Relaxed structures from a DFT study of an O vacancy near the interface of nitrided SiO2 on the polar faces of 4H-SiC

They can include metastable forms and reference structures, such as a clean host or a free molecule. Learned potentials proposed many of the starting structures, and made any amorphous part.

A periodic cell (C83H3N13O61Si122, charge -1, net moment 1 μB), relaxed in r2SCAN:
282
Lattice="11.0972 0 0 -0.4268 11.089 0 -0.4669 -0.38 26.8402" pbc="T T T"
C 7.984 0.704 0.547
C 2.023 2.067 0.717
C 3.278 7.292 0.704
C 0.199 7.956 0.701
C 10.125 2.944 0.802
C 6.335 6.518 0.762
N 5.003 1.382 0.927
C 1.211 5.065 0.868
N 8.372 8.791 0.893
N 5.403 9.571 0.871
N 2.447 10.255 0.949
N 10.541 10.976 0.903
N 7.092 3.612 0.977
N 4.191 4.289 0.978
N 9.247 5.829 1.014
Si 9.726 1.14 1.312
Si 5.023 7.857 1.282
Si 1.989 8.556 1.34
Si 10.042 9.295 1.307
Si 7.101 10.012 1.258
Si 1.574 0.331 1.364
Si 6.679 1.906 1.353
Si 3.755 2.593 1.365
Si 0.76 3.338 1.428
Si 8.774 4.14 1.436
Si 5.839 4.781 1.442
Si 2.94 5.519 1.433
Si 8.045 7.081 1.407
Si 4.137 10.762 1.365
Si -0.161 6.255 1.473
C 9.682 1.137 3.216
C 6.709 1.86 3.244
C 4.992 7.777 3.199
C 1.99 8.502 3.235
C 10.123 9.245 3.217
C 7.128 10.033 3.188
C 1.577 0.383 3.252
C 3.712 2.595 3.261
C 0.744 3.338 3.294
C 8.83 4.092 3.302
C 5.855 4.831 3.306
C 2.881 5.567 3.299
C -0.121 6.291 3.322
C 7.978 7.061 3.281
C 4.142 10.737 3.252
Si 6.276 0.144 3.881
Si 3.287 0.873 3.894
Si 0.299 1.609 3.888
Si 8.406 2.357 3.893
Si 5.426 3.092 3.902
Si 2.453 3.832 3.916
Si 10.546 4.564 3.926
Si 7.556 5.332 3.925
Si 4.583 6.066 3.908
Si 1.59 6.79 3.912
Si 9.689 7.543 3.91
Si 6.698 8.301 3.863
Si 3.71 9.01 3.867
Si 0.721 9.743 3.879
Si 8.836 10.492 3.852
C 6.279 0.141 5.781
C 3.292 0.875 5.786
C 0.301 1.61 5.777
C 8.414 2.354 5.784
C 5.434 3.096 5.789
C 2.449 3.836 5.797
C 10.551 4.572 5.803
C 7.56 5.328 5.804
C 4.583 6.066 5.793
C 1.589 6.794 5.799
C 9.69 7.54 5.794
C 6.697 8.286 5.77
C 3.713 9.007 5.772
C 0.728 9.74 5.774
C 8.837 10.484 5.756
Si 1.583 0.374 6.4
Si 9.692 1.113 6.398
Si 6.71 1.862 6.419
Si 3.729 2.602 6.412
Si 0.738 3.337 6.41
Si 8.836 4.087 6.41
Si 5.855 4.827 6.423
Si 2.878 5.566 6.416
Si -0.126 6.307 6.413
Si 7.981 7.053 6.421
Si 4.997 7.787 6.419
Si 2.01 8.516 6.423
Si 10.119 9.262 6.414
Si 7.131 10.002 6.409
Si 4.144 10.732 6.413
C 1.588 0.369 8.277
C 9.695 1.107 8.275
C 6.712 1.866 8.305
C 3.737 2.605 8.287
C 0.74 3.339 8.287
C 8.833 4.092 8.279
C 5.854 4.824 8.307
C 2.883 5.565 8.29
C -0.129 6.312 8.286
C 7.986 7.049 8.311
C 4.999 7.781 8.307
C 2.011 8.516 8.317
C 10.123 9.264 8.305
C 7.133 9.998 8.301
C 4.146 10.731 8.306
Si -0.111 -0.103 8.941
Si 7.992 0.632 8.939
Si 5.003 1.37 8.94
Si 2.039 2.082 8.891
Si 10.098 2.841 8.873
Si 7.138 3.596 8.94
Si 4.151 4.329 8.947
Si 1.169 5.098 8.891
Si 9.273 5.808 8.937
Si 6.278 6.55 8.948
Si 8.418 8.775 8.946
Si 5.426 9.498 8.949
Si 3.294 7.283 8.956
Si 0.297 8.026 8.954
Si 2.436 10.242 8.953
C 2.051 2.071 10.749
C 10.092 2.838 10.719
C 1.172 5.109 10.745
C -0.102 -0.096 10.844
C 7.996 0.636 10.833
C 5.002 1.371 10.831
C 7.148 3.601 10.832
C 4.157 4.329 10.847
C 9.279 5.804 10.833
C 6.283 6.548 10.84
C 8.423 8.782 10.837
C 5.423 9.488 10.846
C 3.288 7.275 10.855
C 0.287 8.022 10.856
C 2.433 10.239 10.854
Si 0.739 3.339 11.159
Si 9.718 1.145 11.449
Si 6.708 1.877 11.448
Si 7.999 7.05 11.448
Si 1.598 0.396 11.511
Si 3.712 2.604 11.465
Si 8.875 4.07 11.451
Si 5.872 4.825 11.484
Si 2.855 5.541 11.485
Si -0.112 6.279 11.495
Si 4.992 7.754 11.499
Si 1.995 8.507 11.483
Si 10.128 9.28 11.492
Si 7.129 10.001 11.465
Si 4.149 10.732 11.464
C 0.74 3.332 12.88
C 9.735 1.17 13.344
C 6.695 1.888 13.314
C 8.009 7.059 13.309
C 1.983 8.505 13.345
C 7.121 10.011 13.349
C 4.149 10.721 13.347
C 3.697 2.614 13.37
C 8.912 4.056 13.368
C 5.91 4.834 13.393
C 2.839 5.502 13.399
C -0.112 6.256 13.428
C 4.977 7.727 13.415
C 10.123 9.308 13.4
C 1.601 0.415 13.497
Si 0.372 1.842 13.908
Si 8.418 2.364 13.935
Si 2.222 3.745 13.89
Si -0.356 4.394 13.921
Si 7.667 5.335 13.942
Si 3.69 8.993 13.93
Si 6.265 0.163 13.951
Si 3.341 0.89 14.008
Si 5.429 3.131 13.995
Si 9.694 7.572 13.98
Si 6.708 8.263 13.981
Si 8.818 10.55 13.966
Si 4.551 5.965 14.055
Si 1.593 6.753 14.065
Si 0.732 9.736 14.096
C 0.756 3.299 15.2
H 6.716 8.26 15.461
O 3.504 8.985 15.547
O 3.644 0.973 15.632
O 8.394 2.197 15.574
O 7.926 5.461 15.553
O 8.559 10.743 15.598
N 6.308 0.413 15.694
O 4.556 5.673 15.692
N 9.521 7.743 15.686
N 5.38 3.103 15.755
N 1.683 6.821 15.774
N 0.761 9.416 15.835
Si 7.929 0.759 16.202
Si 5.062 1.464 16.297
H 0.754 3.291 16.287
Si 2.164 8.394 16.282
Si 9.012 6.282 16.458
Si 5.004 4.494 16.738
O 10.339 5.38 16.697
Si -0.533 8.654 16.727
Si 0.76 5.999 17.243
O 6.108 5.168 17.725
O 0.149 7.537 17.687
O 7.92 0.878 17.782
O 3.91 3.916 17.834
O 8.225 6.747 17.77
O 2.664 8.381 17.805
O 4.909 1.509 17.913
O 9.838 9.556 17.87
Si 6.871 6.343 18.532
Si 3.976 2.57 18.745
O 5.953 7.675 18.682
O 0.252 0.606 18.842
O 2.498 1.954 18.938
Si 10.017 10.394 19.227
Si 7.623 0.354 19.272
Si 2.465 8.805 19.338
O 6.006 10.339 19.307
O 2.058 10.381 19.32
Si 1.715 0.694 19.542
Si 5.522 8.833 19.73
O 8.559 10.757 19.756
Si 0.663 6.307 19.936
O 7.384 5.807 19.962
O 3.942 8.776 20.008
O 10.073 6.252 20.148
O 1.438 7.813 20.089
O 7.42 1.686 20.161
O 4.589 2.782 20.22
O -0.388 9.779 20.597
O 8.894 3.88 20.848
Si 8.774 5.517 20.755
O 6.236 8.459 21.13
O 1.448 0.825 21.154
Si 7.901 2.699 21.341
O 1.11 5.679 21.423
Si 5.094 2.611 21.74
Si 0.215 10.662 21.832
O 6.521 3.366 21.897
O 5.398 1.069 22.164
O 7.609 10.425 22.17
O 8.533 6.069 22.254
O 8.631 1.844 22.519
Si 6.612 9.203 22.492
O 10.537 0.078 22.771
O 3.958 3.137 22.751
O 1.251 9.901 22.825
Si 8.978 0.337 23.004
Si 1.251 5.803 22.998
O 5.316 9.805 23.247
O 7.331 8.152 23.444
Si 5.272 0.227 23.537
Si 7.702 6.593 23.502
O 2.33 6.924 23.462
O 1.794 4.394 23.576
O 6.355 5.709 23.676
O -0.123 6.16 23.77
O 3.718 0.207 23.907
Si 3.151 3.679 24.033
Si 2.022 10.351 24.178
O 8.635 0.017 24.577
O 4.566 7.326 24.739
O 6.141 0.858 24.776
O 4.168 4.686 24.793
Si 5.266 5.864 24.844
O 8.593 6.527 24.836
Si 2.964 7.521 24.806
O 2.544 9.055 24.967
O 1.492 0.133 25.141
O 2.634 2.535 25.062
Si 10.093 6.062 25.111
O -0.065 2.164 25.213
O 8.258 2.371 25.357
Si 7.601 0.863 25.509
O 9.966 4.475 25.476
Si 1.414 1.659 25.68
Si 9.723 2.916 25.823
O 2.497 6.696 26.135
O -0.319 7.158 26.136
O 6.115 5.848 26.215
H 0.788 4.695 26.618

A periodic cell (C83H3N13O61Si122, charge +2), relaxed in r2SCAN:
282
Lattice="11.0972 0 0 -0.4268 11.089 0 -0.4669 -0.38 26.8402" pbc="T T T"
C 7.981 0.7 0.55
C 2.021 2.065 0.72
C 3.284 7.295 0.729
C 0.202 7.961 0.742
C 10.123 2.937 0.809
C 6.339 6.514 0.769
N 5.003 1.376 0.925
C 1.21 5.064 0.872
N 8.377 8.787 0.896
N 5.404 9.562 0.871
N 2.447 10.249 0.948
N 10.541 10.971 0.906
N 7.094 3.608 0.976
N 4.192 4.286 0.974
N 9.255 5.83 1.012
Si 9.726 1.132 1.318
Si 5.029 7.853 1.301
Si 10.042 9.295 1.325
Si 7.102 10.004 1.262
Si 1.574 0.324 1.368
Si 6.677 1.902 1.359
Si 3.758 2.589 1.368
Si 0.759 3.335 1.435
Si 8.773 4.136 1.442
Si 5.842 4.774 1.445
Si 2.943 5.513 1.437
Si 8.05 7.079 1.415
Si 1.992 8.556 1.362
Si 4.138 10.756 1.368
Si -0.157 6.253 1.497
C 9.683 1.13 3.22
C 6.711 1.852 3.247
C 4.997 7.77 3.21
C 1.994 8.496 3.248
C 10.124 9.24 3.229
C 7.13 10.025 3.191
C 1.579 0.375 3.255
C 3.714 2.587 3.262
C 0.746 3.331 3.298
C 8.833 4.086 3.305
C 5.858 4.823 3.308
C 2.884 5.559 3.301
C -0.118 6.282 3.338
C 7.982 7.053 3.286
C 4.144 10.729 3.254
Si 6.279 0.135 3.88
Si 3.289 0.864 3.892
Si 0.301 1.6 3.887
Si 8.408 2.349 3.892
Si 5.429 3.084 3.901
Si 2.456 3.823 3.915
Si 10.549 4.555 3.93
Si 7.559 5.324 3.925
Si 4.587 6.058 3.909
Si 1.595 6.782 3.917
Si 9.691 7.536 3.915
Si 6.703 8.294 3.865
Si 3.715 9.003 3.871
Si 0.723 9.737 3.883
Si 8.837 10.485 3.855
C 6.283 0.129 5.783
C 3.296 0.863 5.787
C 0.305 1.597 5.779
C 8.418 2.342 5.786
C 5.439 3.084 5.79
C 2.454 3.824 5.798
C 10.555 4.558 5.808
C 7.565 5.316 5.806
C 4.588 6.054 5.795
C 1.595 6.782 5.804
C 9.694 7.529 5.799
C 6.702 8.275 5.774
C 3.719 8.995 5.778
C 0.732 9.728 5.779
C 8.84 10.473 5.761
Si 1.587 0.361 6.394
Si 9.696 1.101 6.392
Si 6.714 1.849 6.411
Si 3.734 2.588 6.403
Si 0.742 3.323 6.403
Si 8.84 4.073 6.402
Si 5.86 4.814 6.415
Si 2.884 5.553 6.408
Si -0.121 6.295 6.406
Si 7.985 7.042 6.414
Si 5.003 7.775 6.412
Si 2.015 8.505 6.416
Si 10.122 9.251 6.409
Si 7.135 9.99 6.404
Si 4.149 10.72 6.407
C 1.593 0.352 8.279
C 9.701 1.091 8.278
C 6.718 1.848 8.306
C 3.744 2.587 8.285
C 0.746 3.32 8.288
C 8.838 4.074 8.279
C 5.861 4.809 8.307
C 2.89 5.549 8.289
C -0.123 6.296 8.286
C 7.992 7.034 8.312
C 5.006 7.766 8.309
C 2.017 8.501 8.319
C 10.128 9.249 8.308
C 7.139 9.982 8.305
C 4.152 10.715 8.308
Si -0.106 -0.12 8.93
Si 7.998 0.616 8.93
Si 5.01 1.353 8.93
Si 2.047 2.063 8.877
Si 10.103 2.823 8.861
Si 7.142 3.577 8.925
Si 4.157 4.309 8.926
Si 1.176 5.078 8.87
Si 9.275 5.79 8.917
Si 6.285 6.534 8.934
Si 3.302 7.268 8.939
Si 0.303 8.011 8.935
Si 8.423 8.759 8.935
Si 5.433 9.484 8.938
Si 2.443 10.227 8.939
C 2.061 2.048 10.745
C 10.099 2.816 10.718
C 1.182 5.082 10.734
C 8.004 0.617 10.837
C 5.01 1.351 10.833
C 7.152 3.578 10.828
C 4.164 4.304 10.833
C 9.281 5.782 10.826
C 6.294 6.528 10.841
C 8.43 8.762 10.844
C 5.431 9.471 10.848
C -0.095 -0.118 10.851
C 3.298 7.258 10.852
C 0.295 8.003 10.854
C 2.442 10.223 10.855
Si 0.748 3.311 11.134
Si 9.723 1.124 11.437
Si 6.715 1.856 11.439
Si 3.72 2.581 11.448
Si 8.876 4.044 11.424
Si 2.87 5.517 11.441
Si -0.105 6.251 11.433
Si 8.008 7.029 11.429
Si 1.606 0.378 11.492
Si 5.873 4.8 11.453
Si 5.007 7.738 11.477
Si 2.006 8.496 11.451
Si 10.133 9.259 11.474
Si 7.135 9.986 11.454
Si 4.159 10.714 11.454
C 0.757 3.295 12.862
C 9.746 1.145 13.349
C 6.701 1.867 13.319
C 8.027 7.03 13.325
C 1.995 8.493 13.342
C 3.703 2.592 13.369
C 8.914 4.032 13.366
C 5.905 4.806 13.37
C 2.859 5.478 13.368
C -0.094 6.22 13.388
C 4.997 7.705 13.413
C 10.129 9.271 13.429
C 7.131 9.992 13.353
C 4.157 10.698 13.356
C 1.608 0.395 13.511
Si 0.378 1.819 13.903
Si 8.423 2.332 13.933
Si 2.235 3.721 13.87
Si -0.355 4.346 13.861
Si 7.642 5.291 13.889
Si 1.623 6.731 13.916
Si 9.727 7.517 13.906
Si 3.718 8.97 13.909
Si 6.274 0.145 13.952
Si 3.353 0.871 14.009
Si 5.433 3.107 13.984
Si 4.566 5.945 14.024
Si 6.721 8.25 13.97
Si 8.822 10.531 13.96
Si 0.741 9.73 14.075
C 0.762 3.307 15.187
O 7.797 5.409 15.54
H 6.779 8.234 15.458
O 3.521 8.887 15.543
O 3.657 0.947 15.638
O 8.42 2.154 15.577
O 8.585 10.679 15.616
N 6.321 0.391 15.707
O 4.518 5.664 15.673
N 1.621 6.774 15.692
N 9.797 7.507 15.736
N 5.383 3.096 15.757
N 0.776 9.397 15.87
Si 7.947 0.721 16.203
Si 5.073 1.453 16.296
H 0.75 3.295 16.276
Si 2.181 8.371 16.266
Si 8.824 6.184 16.468
Si 0.164 6.47 16.454
Si 4.967 4.484 16.714
O 10.204 5.272 16.759
Si -0.527 8.77 16.806
O 6.036 5.199 17.735
O 8.111 6.809 17.734
O 0.139 7.511 17.713
O 7.962 0.834 17.785
O 3.861 3.92 17.81
O 2.643 8.278 17.8
O 4.897 1.515 17.915
O 9.812 9.568 17.954
Si 6.748 6.4 18.528
Si 3.958 2.576 18.731
O 5.857 7.737 18.688
O 0.168 0.66 18.909
O 2.46 1.978 18.911
O 1.959 10.403 19.159
Si 7.594 0.391 19.281
Si 2.482 8.896 19.259
O 5.95 10.402 19.321
Si 9.959 10.445 19.312
Si 1.673 0.735 19.524
Si 5.488 8.904 19.759
O 8.492 10.739 19.815
O 7.326 5.898 19.949
O 1.39 7.895 20.028
O 3.886 8.859 20.018
O 7.437 1.759 20.116
O 9.987 6.393 20.116
O 4.552 2.798 20.208
Si 0.363 6.818 20.502
O -0.403 9.765 20.633
O 8.866 3.967 20.838
Si 8.647 5.571 20.797
O 1.49 0.79 21.141
O 6.206 8.504 21.137
Si 7.88 2.744 21.332
O 0.984 5.865 21.573
Si 5.081 2.642 21.729
O 6.499 3.434 21.84
Si 0.21 10.69 21.874
O 5.436 1.116 22.155
O 7.571 10.478 22.177
O 8.54 6.195 22.256
O 8.617 1.898 22.495
Si 6.579 9.257 22.513
O 10.509 0.148 22.734
O 3.943 3.156 22.736
O 1.222 9.89 22.846
Si 8.947 0.389 23.014
Si 1.242 5.844 23.199
O 5.262 9.84 23.229
Si 5.255 0.274 23.534
O 1.803 4.398 23.54
Si 7.68 6.656 23.546
O 2.315 6.983 23.522
O 7.308 8.208 23.454
O 6.363 5.73 23.665
O 3.682 0.278 23.823
O -0.164 6.18 23.854
Si 3.162 3.677 24.044
Si 2.031 10.393 24.183
O 8.621 0.041 24.57
O 4.597 7.345 24.712
O 6.126 0.871 24.776
O 4.161 4.711 24.771
Si 5.274 5.874 24.849
O 8.569 6.577 24.865
Si 3.013 7.586 24.852
O 2.623 9.127 24.96
O 1.479 0.158 25.124
O 2.621 2.551 25.059
O -0.071 2.191 25.207
Si 10.039 6.068 25.208
O 8.244 2.374 25.356
Si 7.584 0.87 25.532
O 9.916 4.475 25.478
Si 1.399 1.675 25.696
Si 9.707 2.911 25.841
O 2.518 6.745 26.144
O 6.113 5.852 26.215
O -0.328 7.164 26.176
H 0.781 4.692 26.621

A periodic cell (C83H3N13O61Si122, charge +2), relaxed in r2SCAN:
282
Lattice="11.0972 0 0 -0.4268 11.089 0 -0.4669 -0.38 26.8402" pbc="T T T"
C 7.984 0.698 0.537
C 2.023 2.054 0.702
C 6.331 6.506 0.735
C 3.277 7.272 0.66
C 0.212 7.932 0.655
C 10.126 2.935 0.787
N 5.003 1.372 0.92
C 1.212 5.048 0.856
N 8.375 8.781 0.882
N 5.404 9.564 0.861
N 2.45 10.248 0.936
N 10.542 10.965 0.892
N 7.091 3.602 0.968
N 4.189 4.275 0.968
N 9.244 5.817 1.002
Si 7.104 10.008 1.236
Si 1.575 0.325 1.343
Si 9.724 1.133 1.291
Si 6.68 1.895 1.337
Si 3.752 2.58 1.346
Si 5.025 7.856 1.262
Si 1.993 8.558 1.315
Si 10.046 9.288 1.276
Si 4.139 10.757 1.348
Si 0.76 3.321 1.411
Si 8.773 4.126 1.417
Si 5.836 4.767 1.423
Si 2.94 5.5 1.412
Si -0.162 6.236 1.448
Si 8.047 7.072 1.389
C 1.578 0.372 3.243
C 9.684 1.126 3.205
C 6.709 1.849 3.237
C 4.989 7.764 3.184
C 1.994 8.487 3.214
C 10.128 9.228 3.199
C 7.128 10.021 3.177
C 4.142 10.727 3.244
C 3.711 2.584 3.253
C 0.744 3.326 3.285
C 8.829 4.08 3.292
C 5.852 4.821 3.296
C 2.879 5.556 3.287
C -0.122 6.28 3.306
C 7.974 7.049 3.271
Si 8.834 10.484 3.834
Si 6.274 0.136 3.87
Si 3.284 0.866 3.884
Si 0.297 1.6 3.875
Si 8.404 2.348 3.88
Si 5.423 3.083 3.89
Si 2.45 3.821 3.904
Si 10.544 4.553 3.911
Si 7.553 5.321 3.912
Si 4.579 6.056 3.895
Si 1.587 6.778 3.897
Si 9.687 7.531 3.895
Si 6.697 8.294 3.85
Si 3.709 9.005 3.856
Si 0.718 9.738 3.864
C 8.837 10.47 5.746
C 6.277 0.129 5.777
C 3.291 0.865 5.784
C 0.301 1.598 5.772
C 8.413 2.342 5.778
C 5.433 3.085 5.785
C 2.448 3.826 5.792
C 10.549 4.56 5.796
C 7.557 5.315 5.798
C 4.58 6.055 5.788
C 1.587 6.782 5.793
C 9.687 7.527 5.787
C 6.693 8.273 5.764
C 3.711 8.995 5.768
C 0.728 9.726 5.767
Si 1.584 0.361 6.395
Si 9.692 1.099 6.388
Si 6.709 1.849 6.412
Si 3.73 2.591 6.408
Si 0.739 3.325 6.402
Si 8.836 4.073 6.402
Si 5.854 4.813 6.417
Si 2.879 5.552 6.411
Si -0.125 6.292 6.407
Si 7.98 7.037 6.414
Si 4.996 7.772 6.414
Si 2.01 8.501 6.42
Si 10.119 9.246 6.407
Si 7.13 9.986 6.401
Si 4.144 10.719 6.409
C 1.584 0.358 8.28
C 9.689 1.097 8.271
C 6.705 1.857 8.305
C 3.733 2.599 8.291
C 0.735 3.331 8.287
C 8.826 4.083 8.279
C 5.847 4.816 8.31
C 2.878 5.556 8.294
C -0.134 6.303 8.287
C 7.98 7.039 8.31
C 4.991 7.771 8.31
C 2.005 8.505 8.322
C 10.119 9.253 8.304
C 7.127 9.988 8.299
C 4.138 10.721 8.31
Si -0.115 -0.116 8.94
Si 7.988 0.619 8.937
Si 5 1.357 8.944
Si 2.037 2.071 8.894
Si 10.096 2.828 8.87
Si 7.134 3.585 8.94
Si 1.168 5.087 8.896
Si 9.271 5.796 8.94
Si 8.415 8.762 8.946
Si 4.149 4.321 8.956
Si 6.276 6.537 8.951
Si 3.291 7.27 8.964
Si 0.294 8.012 8.96
Si 5.423 9.485 8.951
Si 2.433 10.225 8.962
C 10.084 2.832 10.719
C -0.11 -0.102 10.845
C 7.986 0.629 10.834
C 4.99 1.363 10.838
C 2.045 2.063 10.756
C 7.137 3.595 10.834
C 1.164 5.105 10.759
C 9.272 5.798 10.842
C 6.276 6.542 10.847
C 8.414 8.775 10.84
C 4.147 4.328 10.867
C 3.279 7.266 10.871
C 0.278 8.012 10.868
C 5.412 9.48 10.85
C 2.421 10.224 10.873
Si 0.724 3.336 11.167
Si 1.584 0.393 11.523
Si 9.704 1.143 11.451
Si 6.694 1.874 11.457
Si 3.7 2.602 11.482
Si 8.86 4.064 11.454
Si 5.864 4.824 11.502
Si 2.837 5.541 11.516
Si -0.124 6.275 11.514
Si 7.988 7.047 11.46
Si 4.982 7.751 11.513
Si 1.978 8.491 11.512
Si 10.114 9.279 11.498
Si 7.114 9.998 11.472
Si 4.135 10.726 11.48
C 0.739 3.319 12.89
C 9.725 1.165 13.344
C 6.684 1.881 13.32
C 8.004 7.055 13.323
C 3.691 2.61 13.383
C 8.905 4.041 13.364
C 5.914 4.831 13.414
C 4.971 7.72 13.428
C 1.967 8.477 13.392
C 10.114 9.308 13.402
C 7.109 10.005 13.353
C 4.137 10.71 13.363
C 1.593 0.413 13.501
C 2.823 5.5 13.452
C -0.124 6.244 13.465
Si 0.352 1.836 13.922
Si 8.403 2.356 13.947
Si 2.207 3.735 13.921
Si -0.377 4.379 13.928
Si 6.252 0.16 13.972
Si 3.332 0.887 14.03
Si 5.422 3.129 14.018
Si 7.677 5.33 13.962
Si 9.68 7.582 13.995
Si 6.699 8.262 13.998
Si 3.68 8.983 13.953
Si 8.8 10.551 13.967
Si 4.551 5.964 14.083
Si 0.718 9.743 14.101
Si 1.56 6.729 14.151
C 0.723 3.297 15.218
H 6.711 8.257 15.478
O 3.636 0.969 15.648
O 8.389 2.189 15.58
O 8.02 5.439 15.563
O 3.491 8.951 15.57
O 8.548 10.739 15.593
N 6.299 0.413 15.707
O 4.545 5.681 15.714
N 9.533 7.771 15.701
N 5.371 3.105 15.77
N 0.747 9.446 15.839
N 1.62 6.813 15.925
Si 7.922 0.754 16.223
Si 5.054 1.465 16.321
H 0.702 3.275 16.306
Si 2.142 8.45 16.333
Si 9.021 6.323 16.493
Si -0.616 8.802 16.726
Si 5.011 4.5 16.758
O 10.384 5.468 16.84
Si 0.646 6.276 17.366
O 6.135 5.177 17.71
O 7.915 0.874 17.795
O 3.91 3.943 17.85
O 8.203 6.811 17.765
O 0.049 7.754 17.783
O 2.632 8.438 17.847
O 9.739 9.732 17.82
O 4.901 1.523 17.931
Si 6.864 6.36 18.54
O 5.929 7.673 18.705
O 0.29 0.667 18.827
Si 4 2.601 18.781
O 2.512 2.019 18.993
Si 10.015 10.49 19.222
Si 7.627 0.39 19.306
O 6.042 10.34 19.341
Si 2.491 8.884 19.383
O 2.09 10.448 19.374
Si 1.724 0.758 19.584
O 9.017 -0.221 19.816
Si 5.543 8.841 19.765
O 7.424 5.798 19.937
Si 0.669 6.399 19.939
O 3.957 8.805 20.039
O 10.126 6.212 20.069
O 1.457 7.841 20.087
O 7.411 1.743 20.157
O 4.649 2.825 20.229
O -0.362 9.805 20.544
Si 8.8 5.52 20.744
O 8.935 3.897 20.876
O 1.411 0.867 21.183
O 6.251 8.434 21.153
O 1.178 5.655 21.317
Si 7.933 2.711 21.36
Si 5.147 2.608 21.75
Si 0.212 10.662 21.824
O 6.563 3.375 21.937
O 5.437 1.056 22.145
O 8.581 6.162 22.204
O 7.581 10.434 22.17
O 8.678 1.835 22.507
Si 6.607 9.202 22.513
O 10.528 0.01 22.777
O 3.999 3.1 22.758
O 1.272 9.892 22.784
Si 1.298 5.773 22.925
Si 8.979 0.321 23.001
O 5.299 9.792 23.252
O 2.354 6.906 23.406
Si 5.275 0.225 23.523
O 1.837 4.364 23.482
Si 7.736 6.618 23.482
O 7.342 8.17 23.474
O 6.403 5.71 23.657
O -0.082 6.117 23.698
O 3.718 0.215 23.879
Si 3.178 3.661 24.014
Si 2.032 10.347 24.146
O 8.634 0.014 24.575
O 4.581 7.313 24.704
O 6.136 0.859 24.769
O 4.186 4.685 24.769
Si 5.293 5.856 24.808
O 8.65 6.524 24.798
Si 2.982 7.513 24.755
O 2.547 9.039 24.928
O 1.503 0.121 25.12
O 2.629 2.549 25.059
Si 10.142 6.039 25.053
O -0.066 2.143 25.197
O 8.255 2.376 25.347
Si 7.597 0.867 25.491
O 10 4.466 25.456
Si 1.417 1.647 25.655
Si 9.729 2.908 25.799
O 2.518 6.686 26.104
O -0.274 7.143 26.098
O 6.126 5.854 26.198
H 0.791 4.669 26.606
